Relaxed structures from a DFT study of AlF adsorbed on Al-terminated Al3Ti(110)

They can include metastable forms and reference structures, such as a clean host or a free molecule. Learned potentials proposed many of the starting structures, and made any amorphous part.

A slab (Al67FTi18), relaxed in rev-vdW-DF2 with the first 48 atoms held:
86
Lattice="10.842 0 0 -2.7105 12.9145 0 0 0 25" pbc="T T F"
Al 1.355 2.152 6
Al 4.066 2.152 6
Al 6.776 2.152 6
Al 9.487 2.152 6
Al -1.355 6.457 6
Al 1.355 6.457 6
Al 4.066 6.457 6
Al 6.776 6.457 6
Al -1.355 10.762 6
Al 1.355 10.762 6
Al 4.066 10.762 6
Al 6.776 10.762 6
Al 0 0 7.355
Ti 2.711 0 7.355
Al 5.421 0 7.355
Ti 8.132 0 7.355
Ti 0 4.305 7.355
Al 2.71 4.305 7.355
Ti 5.421 4.305 7.355
Al 8.132 4.305 7.355
Al 0 8.61 7.355
Ti 2.711 8.61 7.355
Al 5.421 8.61 7.355
Ti 8.131 8.61 7.355
Al 1.355 2.152 8.71
Al 4.066 2.152 8.71
Al 6.776 2.152 8.71
Al 9.487 2.152 8.71
Al -1.355 6.457 8.71
Al 1.355 6.457 8.71
Al 4.066 6.457 8.71
Al 6.776 6.457 8.71
Al -1.355 10.762 8.71
Al 1.355 10.762 8.71
Al 4.066 10.762 8.71
Al 6.776 10.762 8.71
Ti 0 0 10.066
Al 2.711 0 10.066
Ti 5.421 0 10.066
Al 8.132 0 10.066
Al 0 4.305 10.066
Ti 2.71 4.305 10.066
Al 5.421 4.305 10.066
Ti 8.132 4.305 10.066
Ti 0 8.61 10.066
Al 2.711 8.61 10.066
Ti 5.421 8.61 10.066
Al 8.131 8.61 10.066
Al 1.356 2.154 11.405
Al 4.066 2.152 11.407
Al 6.775 2.151 11.405
Al 9.487 2.152 11.407
Al 1.355 6.456 11.408
Al 4.067 6.456 11.409
Al 6.777 6.453 11.403
Al 9.486 6.455 11.4
Al -1.356 10.766 11.404
Al 1.354 10.763 11.409
Al 4.066 10.763 11.408
Al 6.777 10.765 11.401
Ti 2.713 0.006 12.782
Ti 8.13 0.004 12.783
Ti 0.002 4.3 12.784
Ti 5.418 4.298 12.782
Ti 2.71 8.61 12.79
Ti 8.132 8.61 12.805
Al 0.02 8.611 12.913
Al 5.4 8.608 12.913
Al 0 0.01 12.962
Al 5.422 0.004 12.967
Al 2.71 4.3 12.967
Al 8.131 4.294 12.962
Al -1.311 6.399 14.036
Al 6.728 6.395 14.038
Al -1.308 10.823 14.039
Al 6.731 10.82 14.037
Al 1.353 2.152 14.06
Al 4.065 2.152 14.062
Al 6.778 2.152 14.061
Al 9.487 2.152 14.061
Al 1.367 6.464 14.063
Al 4.053 6.461 14.064
Al 1.367 10.758 14.064
Al 4.053 10.756 14.062
Al 8.128 8.606 15.339
F 8.125 8.605 17.007

A slab (Al67FTi18), relaxed in rev-vdW-DF2 with the first 48 atoms held:
86
Lattice="10.842 0 0 -2.7105 12.9145 0 0 0 25" pbc="T T F"
Al 1.355 2.152 6
Al 4.066 2.152 6
Al 6.776 2.152 6
Al 9.487 2.152 6
Al -1.355 6.457 6
Al 1.355 6.457 6
Al 4.066 6.457 6
Al 6.776 6.457 6
Al -1.355 10.762 6
Al 1.355 10.762 6
Al 4.066 10.762 6
Al 6.776 10.762 6
Al 0 0 7.355
Ti 2.711 0 7.355
Al 5.421 0 7.355
Ti 8.132 0 7.355
Ti 0 4.305 7.355
Al 2.71 4.305 7.355
Ti 5.421 4.305 7.355
Al 8.132 4.305 7.355
Al 0 8.61 7.355
Ti 2.711 8.61 7.355
Al 5.421 8.61 7.355
Ti 8.131 8.61 7.355
Al 1.355 2.152 8.71
Al 4.066 2.152 8.71
Al 6.776 2.152 8.71
Al 9.487 2.152 8.71
Al -1.355 6.457 8.71
Al 1.355 6.457 8.71
Al 4.066 6.457 8.71
Al 6.776 6.457 8.71
Al -1.355 10.762 8.71
Al 1.355 10.762 8.71
Al 4.066 10.762 8.71
Al 6.776 10.762 8.71
Ti 0 0 10.066
Al 2.711 0 10.066
Ti 5.421 0 10.066
Al 8.132 0 10.066
Al 0 4.305 10.066
Ti 2.71 4.305 10.066
Al 5.421 4.305 10.066
Ti 8.132 4.305 10.066
Ti 0 8.61 10.066
Al 2.711 8.61 10.066
Ti 5.421 8.61 10.066
Al 8.131 8.61 10.066
Al 4.067 2.149 11.403
Al 6.775 2.15 11.401
Al 1.356 2.151 11.408
Al 9.486 2.152 11.408
Al 1.356 6.459 11.408
Al 4.067 6.46 11.399
Al 6.776 6.461 11.403
Al 9.485 6.459 11.409
Al -1.355 10.762 11.407
Al 1.354 10.761 11.405
Al 4.065 10.763 11.407
Al 6.777 10.764 11.405
Ti 0.001 4.305 12.79
Ti 5.42 4.306 12.805
Ti 2.709 8.615 12.783
Ti 8.134 8.616 12.783
Ti -0.003 12.908 12.781
Ti 5.423 12.911 12.784
Al 2.69 4.303 12.913
Al 8.153 4.306 12.913
Al 0.001 8.614 12.968
Al 5.421 8.622 12.962
Al 2.71 12.905 12.962
Al 8.131 12.911 12.967
Al 4.018 2.091 14.039
Al 6.82 2.096 14.038
Al 4.02 6.516 14.034
Al 6.824 6.519 14.038
Al 1.343 2.156 14.065
Al 9.499 2.159 14.062
Al -1.343 6.454 14.064
Al 1.343 6.452 14.063
Al -1.355 10.762 14.063
Al 1.357 10.763 14.061
Al 4.066 10.763 14.061
Al 6.774 10.763 14.061
Al 5.417 4.315 15.34
F 5.408 4.318 17.008
